Relaxed surfaces of TaMn3Ni12 (Im-3m)

Miller indices refer to the conventional cell with roughly a = 7.1 Å. A slab's termination, or an adsorbate's site, needn't be the most stable one. Unless it was free, the lattice is the bulk crystal's, which may come from another functional.

A (110) slab (9 Mn, 36 Ni and 3 Ta atoms, net moment 51.5 μB), relaxed in r2SCAN with the first 16 atoms held:
48
Lattice="6.1899 0 0 -2.0633 5.8359 0 0 0 28.8165" pbc="T T F"
Ni 0 0 12.528
Mn 4.127 1.459 12.516
Ni 2.063 2.918 12.504
Mn 0 4.377 12.516
Ni 2.063 0.719 13.774
Ni -0.01 2.185 13.774
Ni 4.136 3.651 13.774
Ni 2.063 5.117 13.774
Mn 0 0 15.043
Ni 4.136 1.452 15.043
Ta 2.063 2.918 15.043
Ni -0.01 4.384 15.043
Ni 2.063 0.719 16.313
Ni -0.01 2.185 16.313
Ni 4.136 3.651 16.313
Ni 2.063 5.117 16.313
Mn 4.147 1.445 7.45
Mn -0.02 4.391 7.45
Ni 0 0 7.582
Ni 2.063 2.918 7.612
Ni 2.092 0.739 8.702
Ni 0 2.219 8.702
Ni 4.127 3.617 8.702
Ni 2.034 5.097 8.702
Ta 0 0 9.972
Ni 4.123 1.462 9.985
Mn 2.063 2.918 10.007
Ni 0.004 4.374 9.985
Ni 2.072 0.73 11.265
Ni -0.002 2.197 11.265
Ni 4.129 3.639 11.265
Ni 2.055 5.106 11.265
Ni 0 0 17.573
Mn 4.125 1.46 17.562
Ni 2.063 2.918 17.585
Mn 0.002 4.376 17.562
Ni 2.071 0.737 18.816
Ni 0.004 2.198 18.816
Ni 4.122 3.638 18.816
Ni 2.055 5.099 18.816
Ta 0 0 20.13
Ni 4.122 1.462 20.088
Mn 2.063 2.918 20.127
Ni 0.005 4.374 20.088
Ni 2.092 0.734 21.253
Ni -0.005 2.217 21.253
Ni 4.132 3.619 21.253
Ni 2.035 5.102 21.253

A (100) slab (9 Mn, 36 Ni and 3 Ta atoms, net moment 51.6 μB), relaxed in r2SCAN with the first 16 atoms held:
48
Lattice="7.1475 0 0 0 7.1475 0 0 0 23.8428" pbc="T T F"
Ni 1.795 0 11.041
Ni 5.352 0 11.041
Ni 0 1.795 11.041
Ni 3.574 1.778 11.024
Ni 1.778 3.574 11.024
Ni 5.369 3.574 11.024
Ni 0 5.352 11.041
Ni 3.574 5.369 11.024
Mn 0 0 12.819
Mn 3.574 0 12.819
Ni 1.778 1.778 12.819
Ni 5.369 1.778 12.819
Mn 0 3.574 12.819
Ta 3.574 3.574 12.819
Ni 1.778 5.369 12.819
Ni 5.369 5.369 12.819
Ni 1.824 0 7.502
Ni 5.324 0 7.502
Ni 0 1.824 7.502
Ni 3.574 1.819 7.549
Ni 1.819 3.574 7.549
Ni 5.328 3.574 7.549
Ni 0 5.324 7.502
Ni 3.574 5.328 7.549
Ta 0 0 9.19
Mn 3.574 0 9.227
Ni 1.802 1.802 9.238
Ni 5.345 1.802 9.238
Mn 0 3.574 9.227
Ni 1.802 5.345 9.238
Ni 5.345 5.345 9.238
Mn 3.574 3.574 9.281
Ni 1.793 0 14.594
Ni 5.355 0 14.594
Ni 0 1.793 14.594
Ni 3.574 1.776 14.622
Ni 1.776 3.574 14.622
Ni 5.371 3.574 14.622
Ni 0 5.355 14.594
Ni 3.574 5.371 14.622
Ta 0 0 16.343
Ni 1.761 1.761 16.253
Ni 5.387 1.761 16.253
Ni 1.761 5.387 16.253
Ni 5.387 5.387 16.253
Mn 3.574 3.574 16.439
Mn 3.574 0 16.488
Mn 0 3.574 16.488

A (211) slab (12 Mn, 48 Ni and 4 Ta atoms, net moment 68.7 μB), relaxed in r2SCAN with the first 24 atoms held:
64
Lattice="6.1899 0 0 0 10.1081 0 0 0 25.8527" pbc="T T F"
Ni 4.127 1.269 11.115
Ni 4.117 3.785 11.101
Ni 4.117 6.324 11.101
Ni 4.127 8.839 11.115
Mn 0 0 11.834
Ni 0 2.515 11.834
Ta 0 5.054 11.834
Ni 0 7.593 11.834
Ni 2.063 1.269 12.553
Ni 2.073 3.785 12.567
Ni 2.073 6.324 12.567
Ni 2.063 8.839 12.553
Ni 4.136 0 13.286
Mn 4.127 2.527 13.293
Ni 4.117 5.054 13.3
Mn 4.127 7.581 13.293
Ni 6.18 1.269 14.019
Ni 0 3.785 14.033
Ni 0 6.324 14.033
Ni 6.18 8.839 14.019
Ta 2.063 0 14.752
Ni 2.063 2.539 14.752
Mn 2.063 5.054 14.752
Ni 2.063 7.569 14.752
Mn 6.084 2.507 7.463
Mn 6.084 7.601 7.463
Ni 0.136 0 7.638
Ni 0.183 5.054 7.631
Ni 2.047 1.295 8.27
Ni 2.05 3.754 8.259
Ni 2.05 6.354 8.259
Ni 2.047 8.813 8.27
Mn 4.143 5.054 8.82
Ta 4.156 0 8.855
Ni 4.079 2.524 8.944
Ni 4.079 7.584 8.944
Ni 6.159 3.763 9.641
Ni 6.159 6.345 9.641
Ni 6.177 1.286 9.67
Ni 6.177 8.822 9.67
Ni 2.079 0 10.384
Mn 2.053 2.537 10.399
Ni 2.091 5.054 10.369
Mn 2.053 7.571 10.399
Ni 4.123 1.26 15.481
Ni 4.124 3.797 15.469
Ni 4.124 6.311 15.469
Ni 4.123 8.848 15.481
Ni 6.161 0 16.199
Mn 0.006 2.522 16.184
Ni 0.018 5.054 16.192
Mn 0.006 7.586 16.184
Ni 2.084 3.803 16.942
Ni 2.084 6.305 16.942
Ni 2.049 1.293 16.956
Ni 2.049 8.815 16.956
Ni 4.137 2.522 17.597
Ta 4.141 5.054 17.63
Ni 4.137 7.586 17.597
Mn 4.03 0 17.723
Ni 6.126 1.231 18.252
Ni 0.009 3.784 18.254
Ni 0.009 6.324 18.254
Ni 6.126 8.877 18.252
